Relaxed structures: Pnma PbBr2(001) on F-43m InP(111)A

3 cells of PbBr2(001) on 8 of InP(111)A, with [100] along [10-1]; the film is strained by +3.9% and +1.6% in the plane and −1.9% along its normal. The learned potential PET-MAD placed the film on the substrate, for up to three pairs of terminations. DFT then relaxed up to 6 Å on each side of the interface, with the rest of the substrate held and the rest of the film rigid, and the same atoms of each slab alone.

The interface (48 Br, 56 In, 56 P and 24 Pb atoms), relaxed in r2SCAN+rVV10:
184
Lattice="8.3241 0 0 0 14.4177 0 0 0 56" pbc="T T F"
In 2.091 1.188 7.088
In 6.253 8.396 7.088
P 2.079 6.005 8.166
P 6.241 13.214 8.166
P 0.12 2.329 8.375
P 4.055 2.339 8.383
P 6.247 6.135 8.387
P 4.282 9.538 8.375
P 8.217 9.547 8.383
P 2.084 13.343 8.387
In 6.249 3.601 8.9
In 2.087 10.81 8.9
In 2.083 3.769 9.309
In 0.148 7.127 9.315
In 4.015 7.119 9.311
In 6.245 10.977 9.309
In 4.31 14.336 9.315
In 8.177 14.328 9.311
P 6.243 3.603 11.595
P 2.081 10.812 11.595
P 2.084 3.61 11.839
P 0.004 7.207 11.841
P 4.159 7.205 11.838
P 6.246 10.818 11.839
P 4.166 14.416 11.841
P 8.321 14.414 11.838
In 2.081 1.202 12.608
In 6.243 1.202 12.608
In 0 4.806 12.608
In 4.162 4.806 12.608
In 2.081 8.41 12.608
In 6.243 8.41 12.608
In 0 12.015 12.608
In 4.162 12.015 12.608
P 2.081 1.202 15.157
P 6.243 1.202 15.157
P 0 4.806 15.157
P 4.162 4.806 15.157
P 2.081 8.41 15.157
P 6.243 8.41 15.157
P 0 12.015 15.157
P 4.162 12.015 15.157
In 0 2.403 16.006
In 4.162 2.403 16.006
In 2.081 6.007 16.006
In 6.243 6.007 16.006
In 0 9.612 16.006
In 4.162 9.612 16.006
In 2.081 13.216 16.006
In 6.243 13.216 16.006
P 0 2.403 18.555
P 4.162 2.403 18.555
P 2.081 6.007 18.555
P 6.243 6.007 18.555
P 0 9.612 18.555
P 4.162 9.612 18.555
P 2.081 13.216 18.555
P 6.243 13.216 18.555
In 0 0 19.404
In 4.162 0 19.404
In 2.081 3.604 19.404
In 6.243 3.604 19.404
In 0 7.209 19.404
In 4.162 7.209 19.404
In 2.081 10.813 19.404
In 6.243 10.813 19.404
P 0 0 21.953
P 4.162 0 21.953
P 2.081 3.604 21.953
P 6.243 3.604 21.953
P 0 7.209 21.953
P 4.162 7.209 21.953
P 2.081 10.813 21.953
P 6.243 10.813 21.953
In 2.081 1.202 22.803
In 6.243 1.202 22.803
In 0 4.806 22.803
In 4.162 4.806 22.803
In 2.081 8.41 22.803
In 6.243 8.41 22.803
In 0 12.015 22.803
In 4.162 12.015 22.803
P 2.082 8.352 25.346
P 6.211 8.468 25.341
P 0.057 12.03 25.339
P 2.063 1.244 25.353
P 6.214 1.158 25.351
P 4.192 4.794 25.364
P 8.318 4.798 25.37
P 4.15 12.021 25.365
In 0.022 9.613 26.111
In 4.162 2.393 26.232
In 8.268 2.378 26.246
In 2.104 5.956 26.227
In 6.25 6.072 26.155
In 4.1 9.617 26.221
In 6.28 13.158 26.231
In 2.099 13.277 26.269
P 6.161 6.161 28.713
P 0.021 9.6 28.668
P 8.185 2.022 28.764
P 2.214 5.911 28.814
P 4.024 9.538 28.814
P 6.603 13.268 28.776
P 1.903 13.523 28.828
P 4.174 2.391 28.884
In 4.306 14.216 28.992
In 6.169 10.834 29.15
In 6.394 3.692 29.206
In 2.021 11.066 29.242
In 1.839 3.425 29.278
In 0.083 7.146 29.294
Pb 4.173 7.206 30.347
Br 6.27 9.862 31.812
Br 6.197 0.236 31.862
Br 6.366 4.514 31.891
Br 1.22 11.586 31.927
Br 1.245 2.878 32.061
Br 0.88 7.328 32.073
Pb 4.238 2.543 32.687
Pb 4.204 11.984 32.675
Br 3.387 5.067 34.042
Pb 0 9.527 34
Br 3.005 14.414 33.96
Pb 0.213 5.154 34.091
Br 3.377 9.62 34.074
Pb 7.889 0.217 34.157
Br 6.535 7.279 34.586
Br 6.28 12.19 34.77
Br 6.072 2.389 34.973
Br 1.893 2.496 36.391
Br 1.861 7.279 36.384
Br 1.908 12.074 36.446
Pb 3.959 0.074 37.105
Pb 3.959 4.88 37.105
Pb 3.959 9.686 37.105
Br 7.38 0.075 37.215
Br 7.38 4.881 37.215
Br 7.38 9.687 37.215
Br 5.016 2.476 38.641
Br 5.016 7.282 38.641
Br 5.016 12.088 38.641
Pb 0.127 2.478 38.744
Pb 0.127 7.284 38.744
Pb 0.127 12.089 38.744
Br 2.171 0.082 39.442
Br 2.171 4.888 39.442
Br 2.171 9.694 39.442
Br 6.33 0.079 41.105
Br 6.33 4.885 41.105
Br 6.33 9.691 41.105
Pb 4.288 2.47 41.802
Pb 4.288 7.275 41.802
Pb 4.288 12.081 41.802
Br 0.849 2.477 41.907
Br 0.849 7.282 41.907
Br 0.849 12.088 41.907
Br 3.216 0.073 43.335
Br 3.216 4.879 43.335
Br 3.216 9.685 43.335
Pb 8.117 0.075 43.445
Pb 8.117 4.881 43.445
Pb 8.117 9.687 43.445
Br 6.066 2.471 44.139
Br 6.066 7.277 44.139
Br 6.066 12.082 44.139
Br 1.718 2.475 45.744
Br 1.718 7.281 45.744
Br 1.718 12.087 45.744
Br 7.147 0.067 46.621
Br 7.147 4.873 46.621
Br 7.147 9.679 46.621
Pb 3.886 0.076 46.72
Pb 3.886 4.882 46.72
Pb 3.886 9.688 46.72
Pb 0.04 2.475 47.977
Pb 0.04 7.281 47.977
Pb 0.04 12.086 47.977
Br 4.798 2.475 48.233
Br 4.798 7.281 48.233
Br 4.798 12.087 48.233
Br 1.845 0.068 48.882
Br 1.845 4.874 48.882
Br 1.845 9.68 48.882

The strained slab of Pnma PbBr2(001) alone (48 Br and 24 Pb atoms), relaxed in r2SCAN+rVV10:
72
Lattice="8.3241 0 0 0 14.4177 0 0 0 30.24" pbc="T T F"
Br 5.919 0.075 6.516
Br 5.922 4.88 6.514
Br 5.919 9.689 6.517
Br 0.558 2.474 7.162
Br 0.56 7.28 7.161
Br 0.559 12.087 7.162
Pb 4.119 2.483 7.42
Pb 4.122 7.289 7.424
Pb 4.121 12.095 7.427
Pb 7.975 0.072 8.671
Pb 7.976 4.88 8.671
Pb 7.975 9.686 8.671
Br 2.891 0.077 8.773
Br 2.895 4.879 8.773
Br 2.895 9.688 8.773
Br 5.817 2.474 9.649
Br 5.819 7.281 9.65
Br 5.82 12.087 9.655
Br 1.915 2.479 11.299
Br 1.92 7.283 11.301
Br 1.915 12.089 11.299
Pb 3.938 0.072 11.949
Pb 3.938 4.878 11.949
Pb 3.938 9.684 11.949
Br 7.359 0.073 12.058
Br 7.359 4.879 12.058
Br 7.359 9.685 12.058
Br 4.995 2.474 13.485
Br 4.995 7.279 13.485
Br 4.995 12.085 13.485
Pb 0.106 2.475 13.588
Pb 0.106 7.281 13.588
Pb 0.106 12.087 13.588
Br 2.151 0.079 14.286
Br 2.151 4.885 14.286
Br 2.151 9.691 14.286
Br 6.309 0.076 15.949
Br 6.309 4.882 15.949
Br 6.309 9.688 15.949
Pb 4.267 2.467 16.646
Pb 4.267 7.273 16.646
Pb 4.267 12.079 16.646
Br 0.828 2.474 16.751
Br 0.828 7.28 16.751
Br 0.828 12.086 16.751
Br 3.195 0.071 18.178
Br 3.195 4.877 18.178
Br 3.195 9.682 18.178
Pb 8.097 0.072 18.289
Pb 8.097 4.878 18.289
Pb 8.097 9.684 18.289
Br 6.045 2.468 18.983
Br 6.045 7.274 18.983
Br 6.045 12.08 18.983
Br 1.698 2.472 20.588
Br 1.698 7.278 20.588
Br 1.698 12.084 20.588
Br 7.126 0.065 21.465
Br 7.126 4.87 21.465
Br 7.126 9.676 21.465
Pb 3.865 0.073 21.564
Pb 3.865 4.879 21.564
Pb 3.865 9.685 21.564
Pb 0.019 2.472 22.821
Pb 0.019 7.278 22.821
Pb 0.019 12.084 22.821
Br 4.777 2.473 23.077
Br 4.777 7.279 23.077
Br 4.777 12.085 23.077
Br 1.824 0.066 23.726
Br 1.824 4.872 23.726
Br 1.824 9.678 23.726

The interface (48 Br, 56 In, 56 P and 24 Pb atoms), relaxed in r2SCAN+rVV10:
184
Lattice="8.3241 0 0 0 14.4177 0 0 0 56" pbc="T T F"
P 4.209 2.432 6.902
P 8.28 2.431 6.899
P 6.242 5.951 6.898
P 0.047 9.64 6.902
P 4.118 9.639 6.899
P 2.08 13.16 6.898
In 0.385 0.223 8
In 3.786 0.215 7.992
In 2.081 3.165 7.998
In 6.245 3.604 7.974
In 4.547 7.432 8
In 7.949 7.424 7.992
In 6.243 10.374 7.998
In 2.083 10.813 7.974
P 2.083 3.626 10.509
P 6.245 3.603 10.536
P 0.02 7.197 10.508
P 4.144 7.197 10.509
P 2.083 10.812 10.536
P 6.245 10.835 10.509
P 4.182 14.406 10.508
P 8.306 14.406 10.509
In 2.082 1.201 11.375
In 6.243 1.217 11.36
In 4.178 4.798 11.359
In 8.311 4.798 11.359
In 2.081 8.426 11.36
In 6.244 8.41 11.375
In 0.016 12.007 11.359
In 4.149 12.007 11.359
P 2.081 1.202 13.915
P 6.243 1.202 13.915
P 0 4.806 13.915
P 4.162 4.806 13.915
P 2.081 8.41 13.915
P 6.243 8.41 13.915
P 0 12.015 13.915
P 4.162 12.015 13.915
In 0 2.403 14.765
In 4.162 2.403 14.765
In 2.081 6.007 14.765
In 6.243 6.007 14.765
In 0 9.612 14.765
In 4.162 9.612 14.765
In 2.081 13.216 14.765
In 6.243 13.216 14.765
P 0 2.403 17.313
P 4.162 2.403 17.313
P 2.081 6.007 17.313
P 6.243 6.007 17.313
P 0 9.612 17.313
P 4.162 9.612 17.313
P 2.081 13.216 17.313
P 6.243 13.216 17.313
In 0 0 18.163
In 4.162 0 18.163
In 2.081 3.604 18.163
In 6.243 3.604 18.163
In 0 7.209 18.163
In 4.162 7.209 18.163
In 2.081 10.813 18.163
In 6.243 10.813 18.163
P 0 0 20.712
P 4.162 0 20.712
P 2.081 3.604 20.712
P 6.243 3.604 20.712
P 0 7.209 20.712
P 4.162 7.209 20.712
P 2.081 10.813 20.712
P 6.243 10.813 20.712
In 2.081 1.202 21.561
In 6.243 1.202 21.561
In 0 4.806 21.561
In 4.162 4.806 21.561
In 2.081 8.41 21.561
In 6.243 8.41 21.561
In 0 12.015 21.561
In 4.162 12.015 21.561
P 2.081 1.202 24.11
P 6.243 1.202 24.11
P 0 4.806 24.11
P 4.162 4.806 24.11
P 2.081 8.41 24.11
P 6.243 8.41 24.11
P 0 12.015 24.11
P 4.162 12.015 24.11
In 0.001 9.607 24.935
In 4.166 9.602 24.92
In 2.069 13.225 24.935
In 6.246 13.229 24.93
In 4.169 2.406 24.966
In 2.088 6.003 24.968
In 6.238 6.002 24.965
In 8.318 2.397 25.073
P 4.297 2.456 27.498
P 2.139 6.008 27.522
P 6.189 5.952 27.483
P 0.016 9.597 27.497
P 4.159 9.554 27.462
P 1.975 13.247 27.488
P 6.229 13.257 27.48
P 8.276 2.415 27.687
In 4.094 0.036 28.137
In 8.29 7.134 28.136
In 6.216 10.827 28.113
In 2.118 10.838 28.191
In 2.155 3.554 28.254
In 4.201 7.208 28.512
In 8.259 14.413 28.556
In 6.252 3.687 28.838
Br 3.655 0.101 30.729
Br 6.533 11.097 30.71
Br 2.702 3.867 30.843
Br 8.305 6.979 30.822
Br 2.449 10.599 30.754
P 4.435 7.144 31.001
P 7.974 13.968 31.102
Pb 5.466 4.594 31.636
Br 0.192 1.685 31.761
Pb 6.189 8.722 32.55
Pb 2.359 7.337 32.757
Pb 1.576 12.647 32.827
Pb 5.708 13.712 32.828
Br 0.54 10.215 33.735
Br 0.445 4.663 33.818
Br 4.644 1.96 33.968
Br 4.707 10.935 33.955
Br 4.883 6.616 34.306
Pb 1.566 2.234 34.687
Br 7.902 13.971 34.742
Br 3.068 13.971 36.511
Br 3.045 4.154 36.569
Br 3.091 9.059 36.667
Pb 5.042 1.879 37.295
Pb 5.042 6.685 37.295
Pb 5.042 11.491 37.295
Br 0.14 1.88 37.404
Br 0.14 6.686 37.404
Br 0.14 11.492 37.404
Br 6.099 4.281 38.83
Br 6.099 9.087 38.83
Br 6.099 13.893 38.83
Pb 1.21 4.282 38.934
Pb 1.21 9.088 38.934
Pb 1.21 13.894 38.934
Br 3.255 1.887 39.632
Br 3.255 6.692 39.632
Br 3.255 11.498 39.632
Br 7.413 1.884 41.295
Br 7.413 6.689 41.295
Br 7.413 11.495 41.295
Pb 5.372 4.274 41.992
Pb 5.372 9.08 41.992
Pb 5.372 13.886 41.992
Br 1.933 4.281 42.097
Br 1.933 9.087 42.097
Br 1.933 13.893 42.097
Br 4.3 1.878 43.524
Br 4.3 6.684 43.524
Br 4.3 11.49 43.524
Pb 0.877 1.88 43.634
Pb 0.877 6.686 43.634
Pb 0.877 11.491 43.634
Br 7.15 4.275 44.329
Br 7.15 9.081 44.329
Br 7.15 13.887 44.329
Br 2.802 4.28 45.933
Br 2.802 9.085 45.933
Br 2.802 13.891 45.933
Br 8.23 1.872 46.811
Br 8.23 6.678 46.811
Br 8.23 11.484 46.811
Pb 4.97 1.881 46.909
Pb 4.97 6.687 46.909
Pb 4.97 11.493 46.909
Pb 1.123 4.279 48.166
Pb 1.123 9.085 48.166
Pb 1.123 13.891 48.166
Br 5.881 4.28 48.422
Br 5.881 9.086 48.422
Br 5.881 13.892 48.422
Br 2.929 1.873 49.072
Br 2.929 6.679 49.072
Br 2.929 11.485 49.072
